Relaxed structures from a DFT study of SiIOCH(CH2N(CH3)2)(CH3) adsorbed on Si-terminated NiSi2(111)

They can include metastable forms and reference structures, such as a clean host or a free molecule. Learned potentials proposed many of the starting structures, and made any amorphous part.

A slab (C5H12INNi36OSi73), relaxed in rev-vdW-DF2 with the first 54 atoms held:
129
Lattice="11.5344 0 0 -5.7672 9.9891 0 0 0 30" pbc="T T F"
Si 0 2.22 6
Si 3.845 2.22 6
Si 7.69 2.22 6
Si -1.922 5.55 6
Si 1.922 5.55 6
Si 5.767 5.55 6
Si -3.845 8.879 6
Si 0 8.879 6
Si 3.845 8.879 6
Ni 1.922 1.11 6.785
Ni 5.767 1.11 6.785
Ni 9.612 1.11 6.785
Ni 0 4.44 6.785
Ni 3.845 4.44 6.785
Ni 7.69 4.44 6.785
Ni -1.922 7.769 6.785
Ni 1.922 7.769 6.785
Ni 5.767 7.769 6.785
Si 0 0 7.57
Si 3.845 0 7.57
Si 7.69 0 7.57
Si -1.922 3.33 7.57
Si 1.922 3.33 7.57
Si 5.767 3.33 7.57
Si -3.845 6.659 7.57
Si 0 6.659 7.57
Si 3.845 6.659 7.57
Si 1.922 1.11 9.139
Si 5.767 1.11 9.139
Si 9.612 1.11 9.139
Si 0 4.44 9.139
Si 3.845 4.44 9.139
Si 7.69 4.44 9.139
Si -1.922 7.769 9.139
Si 1.922 7.769 9.139
Si 5.767 7.769 9.139
Ni 0 0 9.924
Ni 3.845 0 9.924
Ni 7.69 0 9.924
Ni -1.922 3.33 9.924
Ni 1.922 3.33 9.924
Ni 5.767 3.33 9.924
Ni -3.845 6.659 9.924
Ni 0 6.659 9.924
Ni 3.845 6.659 9.924
Si 0 2.22 10.709
Si 3.845 2.22 10.709
Si 7.69 2.22 10.709
Si -1.922 5.55 10.709
Si 1.922 5.55 10.709
Si 5.767 5.55 10.709
Si -3.845 8.879 10.709
Si 0 8.879 10.709
Si 3.845 8.879 10.709
Si -1.874 3.316 12.279
Si 1.937 3.305 12.274
Si 5.796 3.317 12.279
Si -3.807 6.643 12.276
Si 0.038 6.627 12.275
Si 3.869 6.637 12.279
Si -5.734 9.966 12.273
Si -1.898 9.967 12.275
Si 1.965 9.967 12.273
Ni 3.853 2.208 13.047
Ni 7.748 2.208 13.04
Ni 5.8 5.536 13.045
Ni 0.039 8.84 13.04
Ni 0.031 2.185 13.091
Ni -1.877 5.535 13.07
Ni 1.953 5.511 13.086
Ni -3.808 8.861 13.061
Ni 3.88 8.861 13.062
Si 5.803 1.092 13.694
Si 7.732 4.427 13.847
Si 1.963 7.738 13.844
Si 5.805 7.749 13.849
Si 1.955 1.084 13.882
Si 9.649 1.081 13.89
Si 0.028 4.403 13.899
Si 3.89 4.419 13.878
Si -1.881 7.752 13.854
Si 3.86 2.178 15.438
Si 7.774 2.192 15.428
Si 5.819 5.543 15.422
Si -3.815 8.836 15.444
Si 3.915 8.841 15.445
Si 0.063 8.853 15.412
Si 0.056 2.165 15.496
Si -1.857 5.55 15.463
Si 1.962 5.498 15.476
Ni 5.828 1.132 15.923
Ni 7.748 4.424 16.148
Ni 1.979 7.73 16.145
Ni 1.982 1.056 16.211
Ni 9.643 1.077 16.224
Ni 0.024 4.38 16.218
Ni 3.921 4.388 16.201
Ni 5.812 7.73 16.165
Ni -1.856 7.777 16.16
Si 1.986 3.289 16.932
Si 5.875 3.27 16.853
Si 0.052 6.636 16.93
Si 3.892 6.621 16.897
Si -3.781 6.652 16.882
Si -5.723 9.943 16.938
Si 1.946 9.933 16.946
Si 3.941 0 16.972
Si 9.59 3.296 16.989
Si 5.871 0.643 18.273
O 6.131 2.431 18.569
H 0.039 3.127 19.104
N 9.464 3.339 19.121
H 6.66 5.077 19.056
H -2.801 5.339 19.13
H -1.034 5.174 19.226
H -0.865 1.591 19.264
H 8.392 1.557 19.407
C -0.829 2.644 19.574
C -1.988 4.752 19.57
C 6.842 3.002 19.738
C 8.326 2.596 19.774
C 6.404 4.442 19.916
H 5.312 4.468 20.043
H 6.432 2.42 20.58
H -0.744 2.714 20.671
H -2.035 4.798 20.67
I -0.053 9.73 20.698
H 8.585 2.565 20.849
H 6.867 4.867 20.819

A slab (C5H12INNi36OSi73), relaxed in rev-vdW-DF2 with the first 54 atoms held:
129
Lattice="11.5344 0 0 -5.7672 9.9891 0 0 0 30" pbc="T T F"
Si 0 2.22 6
Si 3.845 2.22 6
Si 7.69 2.22 6
Si -1.922 5.55 6
Si 1.922 5.55 6
Si 5.767 5.55 6
Si -3.845 8.879 6
Si 0 8.879 6
Si 3.845 8.879 6
Ni 1.922 1.11 6.785
Ni 5.767 1.11 6.785
Ni 9.612 1.11 6.785
Ni 0 4.44 6.785
Ni 3.845 4.44 6.785
Ni 7.69 4.44 6.785
Ni -1.922 7.769 6.785
Ni 1.922 7.769 6.785
Ni 5.767 7.769 6.785
Si 0 0 7.57
Si 3.845 0 7.57
Si 7.69 0 7.57
Si -1.922 3.33 7.57
Si 1.922 3.33 7.57
Si 5.767 3.33 7.57
Si -3.845 6.659 7.57
Si 0 6.659 7.57
Si 3.845 6.659 7.57
Si 1.922 1.11 9.139
Si 5.767 1.11 9.139
Si 9.612 1.11 9.139
Si 0 4.44 9.139
Si 3.845 4.44 9.139
Si 7.69 4.44 9.139
Si -1.922 7.769 9.139
Si 1.922 7.769 9.139
Si 5.767 7.769 9.139
Ni 0 0 9.924
Ni 3.845 0 9.924
Ni 7.69 0 9.924
Ni -1.922 3.33 9.924
Ni 1.922 3.33 9.924
Ni 5.767 3.33 9.924
Ni -3.845 6.659 9.924
Ni 0 6.659 9.924
Ni 3.845 6.659 9.924
Si 0 2.22 10.709
Si 3.845 2.22 10.709
Si 7.69 2.22 10.709
Si -1.922 5.55 10.709
Si 1.922 5.55 10.709
Si 5.767 5.55 10.709
Si -3.845 8.879 10.709
Si 0 8.879 10.709
Si 3.845 8.879 10.709
Si -1.889 3.311 12.273
Si 1.953 3.293 12.281
Si 5.801 3.307 12.277
Si -3.81 6.648 12.279
Si 0.025 6.633 12.271
Si 3.886 6.641 12.28
Si -5.726 9.988 12.277
Si -1.902 9.974 12.273
Si 1.956 9.982 12.274
Ni 1.951 5.505 13.041
Ni 5.807 5.528 13.047
Ni 0.014 8.868 13.04
Ni 3.899 8.881 13.049
Ni 0.028 2.207 13.092
Ni 3.884 2.189 13.074
Ni 7.729 2.199 13.061
Ni -1.885 5.527 13.06
Ni -3.816 8.87 13.083
Si 1.957 7.749 13.684
Si 3.887 4.41 13.846
Si 1.957 1.1 13.898
Si 5.812 1.086 13.863
Si 9.648 1.099 13.882
Si 0.031 4.418 13.887
Si 7.729 4.417 13.85
Si -1.893 7.75 13.85
Si 5.806 7.745 13.862
Si 7.747 2.217 15.447
Si -1.88 5.508 15.441
Si 1.964 5.495 15.428
Si 5.852 5.506 15.424
Si 0.06 8.848 15.417
Si 3.918 8.899 15.435
Si 0.039 2.196 15.495
Si 3.93 2.167 15.469
Si -3.786 8.871 15.472
Ni 2.021 7.72 15.911
Ni 3.911 4.404 16.147
Ni 1.981 1.114 16.218
Ni 5.857 1.057 16.175
Ni 9.652 1.086 16.212
Ni 0.069 4.424 16.217
Ni 7.745 4.42 16.167
Ni -1.861 7.738 16.153
Ni 5.812 7.737 16.178
Si 3.865 6.629 16.791
Si -1.876 3.316 16.93
Si 5.833 3.291 16.907
Si -3.786 6.64 16.899
Si 0.067 6.661 16.944
Si -5.712 9.956 16.93
Si -1.848 9.954 16.939
Si 2.006 3.342 16.984
Si 1.991 9.903 16.99
Si 1.617 7.877 18.283
O 3.09 6.783 18.516
H 4.023 5.012 18.847
N 2.033 3.438 19.131
H 0.709 1.785 19.157
H -0.084 3.387 19.238
H 1.173 5.35 19.227
H 3.07 1.608 19.295
H 4.126 3.036 19.251
C 3.328 5.634 19.438
C 3.178 2.644 19.642
C 0.772 2.795 19.586
C 2.04 4.837 19.678
H 4.92 6.708 20.41
H 0.766 2.734 20.687
H 3.185 2.668 20.745
C 4.033 6.122 20.687
I 0.892 8.333 20.71
H 1.844 4.763 20.762
H 4.365 5.253 21.276
H 3.374 6.74 21.311

A slab (C5H12INNi36OSi73), relaxed in rev-vdW-DF2 with the first 54 atoms held:
129
Lattice="11.5344 0 0 -5.7672 9.9891 0 0 0 30" pbc="T T F"
Si 0 2.22 6
Si 3.845 2.22 6
Si 7.69 2.22 6
Si -1.922 5.55 6
Si 1.922 5.55 6
Si 5.767 5.55 6
Si -3.845 8.879 6
Si 0 8.879 6
Si 3.845 8.879 6
Ni 1.922 1.11 6.785
Ni 5.767 1.11 6.785
Ni 9.612 1.11 6.785
Ni 0 4.44 6.785
Ni 3.845 4.44 6.785
Ni 7.69 4.44 6.785
Ni -1.922 7.769 6.785
Ni 1.922 7.769 6.785
Ni 5.767 7.769 6.785
Si 0 0 7.57
Si 3.845 0 7.57
Si 7.69 0 7.57
Si -1.922 3.33 7.57
Si 1.922 3.33 7.57
Si 5.767 3.33 7.57
Si -3.845 6.659 7.57
Si 0 6.659 7.57
Si 3.845 6.659 7.57
Si 1.922 1.11 9.139
Si 5.767 1.11 9.139
Si 9.612 1.11 9.139
Si 0 4.44 9.139
Si 3.845 4.44 9.139
Si 7.69 4.44 9.139
Si -1.922 7.769 9.139
Si 1.922 7.769 9.139
Si 5.767 7.769 9.139
Ni 0 0 9.924
Ni 3.845 0 9.924
Ni 7.69 0 9.924
Ni -1.922 3.33 9.924
Ni 1.922 3.33 9.924
Ni 5.767 3.33 9.924
Ni -3.845 6.659 9.924
Ni 0 6.659 9.924
Ni 3.845 6.659 9.924
Si 0 2.22 10.709
Si 3.845 2.22 10.709
Si 7.69 2.22 10.709
Si -1.922 5.55 10.709
Si 1.922 5.55 10.709
Si 5.767 5.55 10.709
Si -3.845 8.879 10.709
Si 0 8.879 10.709
Si 3.845 8.879 10.709
Si -1.885 3.302 12.275
Si 1.954 3.316 12.276
Si 5.796 3.31 12.279
Si -3.818 6.649 12.274
Si 0.027 6.639 12.272
Si 3.87 6.654 12.273
Si -5.723 9.976 12.281
Si -1.887 9.969 12.275
Si 1.963 9.954 12.275
Ni 7.729 2.174 13.044
Ni 5.782 5.547 13.043
Ni 0.038 2.209 13.071
Ni 3.877 2.202 13.051
Ni -1.89 5.528 13.056
Ni 1.947 5.539 13.058
Ni 0.036 8.847 13.059
Ni -3.799 8.855 13.072
Ni 3.899 8.866 13.091
Si 7.709 4.412 13.733
Si 5.796 1.074 13.842
Si 3.867 4.422 13.844
Si 1.962 1.088 13.861
Si 9.659 1.096 13.878
Si 0.036 4.429 13.869
Si -1.873 7.74 13.882
Si 5.822 7.749 13.891
Si 1.965 7.752 13.861
Si 3.89 2.186 15.43
Si 7.752 2.151 15.432
Si -1.898 5.503 15.438
Si 1.961 5.524 15.45
Si 5.8 5.542 15.439
Si 0.082 2.198 15.464
Si 0.056 8.827 15.451
Si -3.761 8.862 15.465
Si 3.93 8.855 15.478
Ni 7.666 4.364 15.962
Ni 5.813 1.051 16.144
Ni 3.872 4.413 16.147
Ni 1.994 1.089 16.174
Ni 9.691 1.097 16.203
Ni 0.037 4.432 16.183
Ni -1.842 7.706 16.199
Ni 1.997 7.744 16.162
Ni 5.869 7.739 16.222
Si 5.794 3.284 16.837
Si 1.964 3.314 16.911
Si 9.598 3.338 16.931
Si 3.925 6.618 16.882
Si -1.866 9.943 16.9
Si -5.694 9.966 16.922
Si 1.978 9.979 16.879
Si -3.756 6.552 16.989
Si 0.103 6.638 17.023
Si 8.482 4.803 18.503
H -0.355 4.227 18.958
H 1.927 8.411 19.146
H -0.358 8.852 19.213
H 2.567 6.765 19.378
N 0.455 6.924 19.47
O -1.957 5.349 19.641
H -1.553 7.59 19.644
C 1.799 7.478 19.709
C -0.54 7.958 19.826
I 6.623 3.752 19.92
C -0.71 4.687 19.9
H 1.296 5.204 20.333
C 0.321 5.716 20.328
H -1.568 2.828 20.596
H 1.933 7.686 20.787
H -0.432 8.229 20.894
C -0.873 3.602 20.953
H 0.094 3.12 21.162
H 0.115 6.053 21.364
H -1.273 4.024 21.887

A slab (C5H12INNi36OSi73), relaxed in rev-vdW-DF2 with the first 54 atoms held:
129
Lattice="11.5344 0 0 -5.7672 9.9891 0 0 0 30" pbc="T T F"
Si 0 2.22 6
Si 3.845 2.22 6
Si 7.69 2.22 6
Si -1.922 5.55 6
Si 1.922 5.55 6
Si 5.767 5.55 6
Si -3.845 8.879 6
Si 0 8.879 6
Si 3.845 8.879 6
Ni 1.922 1.11 6.785
Ni 5.767 1.11 6.785
Ni 9.612 1.11 6.785
Ni 0 4.44 6.785
Ni 3.845 4.44 6.785
Ni 7.69 4.44 6.785
Ni -1.922 7.769 6.785
Ni 1.922 7.769 6.785
Ni 5.767 7.769 6.785
Si 0 0 7.57
Si 3.845 0 7.57
Si 7.69 0 7.57
Si -1.922 3.33 7.57
Si 1.922 3.33 7.57
Si 5.767 3.33 7.57
Si -3.845 6.659 7.57
Si 0 6.659 7.57
Si 3.845 6.659 7.57
Si 1.922 1.11 9.139
Si 5.767 1.11 9.139
Si 9.612 1.11 9.139
Si 0 4.44 9.139
Si 3.845 4.44 9.139
Si 7.69 4.44 9.139
Si -1.922 7.769 9.139
Si 1.922 7.769 9.139
Si 5.767 7.769 9.139
Ni 0 0 9.924
Ni 3.845 0 9.924
Ni 7.69 0 9.924
Ni -1.922 3.33 9.924
Ni 1.922 3.33 9.924
Ni 5.767 3.33 9.924
Ni -3.845 6.659 9.924
Ni 0 6.659 9.924
Ni 3.845 6.659 9.924
Si 0 2.22 10.709
Si 3.845 2.22 10.709
Si 7.69 2.22 10.709
Si -1.922 5.55 10.709
Si 1.922 5.55 10.709
Si 5.767 5.55 10.709
Si -3.845 8.879 10.709
Si 0 8.879 10.709
Si 3.845 8.879 10.709
Si -1.886 3.313 12.278
Si 1.954 3.31 12.279
Si 5.801 3.302 12.275
Si -3.813 6.638 12.271
Si 3.864 6.647 12.275
Si 0.022 6.657 12.278
Si -5.726 9.972 12.28
Si -1.874 9.964 12.268
Si 1.957 9.977 12.276
Ni 3.886 2.178 13.049
Ni 1.933 5.544 13.044
Ni 5.793 5.528 13.049
Ni 0.04 2.201 13.064
Ni 7.724 2.204 13.058
Ni -1.899 5.538 13.059
Ni -3.784 8.851 13.05
Ni 0.048 8.873 13.103
Ni 3.878 8.862 13.056
Si 3.857 4.41 13.756
Si 5.817 7.755 13.809
Si 1.967 1.076 13.851
Si 5.812 1.104 13.908
Si 9.647 1.093 13.855
Si 0.022 4.426 13.86
Si 7.722 4.42 13.851
Si -1.867 7.745 13.903
Si 1.966 7.749 13.893
Si 0.068 2.194 15.447
Si 3.908 2.167 15.447
Si 1.944 5.54 15.447
Si 5.793 5.5 15.416
Si -3.748 8.834 15.432
Si 3.91 8.877 15.435
Si 7.766 2.187 15.452
Si -1.888 5.512 15.458
Si 0.078 8.883 15.507
Ni 3.812 4.38 15.997
Ni 5.851 7.743 16.086
Ni 1.991 1.042 16.156
Ni 5.839 1.126 16.243
Ni 9.689 1.089 16.165
Ni 0.025 4.423 16.168
Ni 7.709 4.409 16.154
Ni -1.817 7.723 16.23
Ni 2.003 7.752 16.212
Si -1.894 3.308 16.9
Si 1.961 3.277 16.863
Si -3.798 6.63 16.892
Si 3.964 6.614 16.875
Si -5.702 9.932 16.877
Si -1.856 9.962 16.928
Si 2.001 9.975 16.933
Si 5.747 3.391 17.027
Si 0.12 6.602 17.019
Si 4.678 5.016 18.497
H 1.078 4.582 18.99
H -1.428 5.033 19.107
H -1.954 6.745 19.111
N 0.145 6.462 19.158
H 2.793 6.716 19.286
H -0.392 8.495 19.254
H 1.354 8.197 19.433
C -1.231 6.031 19.524
O 3.422 4.752 19.571
C 1.097 5.425 19.701
C 0.359 7.826 19.701
C 2.557 5.854 19.94
I 6.56 6.127 20.005
H -1.327 5.999 20.621
H 0.67 5.062 20.653
H 0.231 7.822 20.795
C 2.83 6.211 21.394
H 3.874 6.523 21.523
H 2.176 7.028 21.731
H 2.645 5.332 22.029

A slab (C5H12INNi36OSi73), relaxed in rev-vdW-DF2 with the first 54 atoms held:
129
Lattice="11.5344 0 0 -5.7672 9.9891 0 0 0 30" pbc="T T F"
Si 0 2.22 6
Si 3.845 2.22 6
Si 7.69 2.22 6
Si -1.922 5.55 6
Si 1.922 5.55 6
Si 5.767 5.55 6
Si -3.845 8.879 6
Si 0 8.879 6
Si 3.845 8.879 6
Ni 1.922 1.11 6.785
Ni 5.767 1.11 6.785
Ni 9.612 1.11 6.785
Ni 0 4.44 6.785
Ni 3.845 4.44 6.785
Ni 7.69 4.44 6.785
Ni -1.922 7.769 6.785
Ni 1.922 7.769 6.785
Ni 5.767 7.769 6.785
Si 0 0 7.57
Si 3.845 0 7.57
Si 7.69 0 7.57
Si -1.922 3.33 7.57
Si 1.922 3.33 7.57
Si 5.767 3.33 7.57
Si -3.845 6.659 7.57
Si 0 6.659 7.57
Si 3.845 6.659 7.57
Si 1.922 1.11 9.139
Si 5.767 1.11 9.139
Si 9.612 1.11 9.139
Si 0 4.44 9.139
Si 3.845 4.44 9.139
Si 7.69 4.44 9.139
Si -1.922 7.769 9.139
Si 1.922 7.769 9.139
Si 5.767 7.769 9.139
Ni 0 0 9.924
Ni 3.845 0 9.924
Ni 7.69 0 9.924
Ni -1.922 3.33 9.924
Ni 1.922 3.33 9.924
Ni 5.767 3.33 9.924
Ni -3.845 6.659 9.924
Ni 0 6.659 9.924
Ni 3.845 6.659 9.924
Si 0 2.22 10.709
Si 3.845 2.22 10.709
Si 7.69 2.22 10.709
Si -1.922 5.55 10.709
Si 1.922 5.55 10.709
Si 5.767 5.55 10.709
Si -3.845 8.879 10.709
Si 0 8.879 10.709
Si 3.845 8.879 10.709
Si -1.888 3.318 12.276
Si 1.964 3.323 12.276
Si 5.806 3.31 12.275
Si -3.815 6.637 12.275
Si 0.017 6.647 12.28
Si 3.867 6.622 12.278
Si -5.733 9.969 12.281
Si -1.888 9.976 12.275
Si 1.948 9.967 12.275
Ni 0.052 2.22 13.042
Ni 3.868 8.834 13.035
Ni -3.807 8.859 13.044
Ni 3.894 2.206 13.061
Ni 7.724 2.201 13.066
Ni -1.902 5.524 13.073
Ni 1.934 5.535 13.086
Ni 5.805 5.518 13.065
Ni 0.03 8.873 13.071
Si 9.663 1.082 13.733
Si 1.974 1.093 13.828
Si 5.811 7.738 13.829
Si 5.808 1.101 13.89
Si 0.015 4.423 13.888
Si 3.874 4.423 13.857
Si 7.718 4.41 13.899
Si -1.887 7.746 13.856
Si 1.942 7.755 13.87
Si 0.078 2.225 15.432
Si -3.768 8.837 15.418
Si 3.874 8.811 15.411
Si 3.915 2.201 15.457
Si 7.791 2.166 15.457
Si -1.909 5.533 15.471
Si 1.931 5.527 15.467
Si 5.821 5.501 15.46
Si 0.015 8.873 15.465
Ni 9.759 1.024 15.966
Ni 2.007 1.086 16.121
Ni 5.828 7.718 16.126
Ni 5.845 1.12 16.217
Ni -0.002 4.409 16.222
Ni 3.872 4.424 16.154
Ni 7.718 4.371 16.231
Ni -1.889 7.747 16.172
Ni 1.938 7.766 16.193
Si 3.878 6.664 16.841
Si -5.665 9.936 16.778
Si 1.949 3.297 16.885
Si -3.804 6.618 16.923
Si 0.026 6.638 16.916
Si -1.861 9.976 16.918
Si 7.81 0.008 16.959
Si 9.635 3.21 17.02
Si 5.766 3.334 17.036
Si 9.148 1.336 18.48
H 4.281 5.314 19.021
H 3.39 3.17 19.123
H 6.509 1.201 19.175
N 5.455 3.569 19.246
H 6.045 5.604 19.15
H 4.398 1.729 19.405
H 7.518 3.714 19.535
C 5.204 5.001 19.523
I 11.257 0.322 19.623
C 4.27 2.788 19.661
O 8.399 1.542 19.971
C 6.674 3.19 20.01
C 6.978 1.688 20.054
H 5.096 5.152 20.611
H 4.105 2.9 20.747
H 6.573 3.583 21.04
C 6.531 0.985 21.327
H 1.03 9.91 21.274
H 5.445 1.064 21.476
H 7.039 1.429 22.196
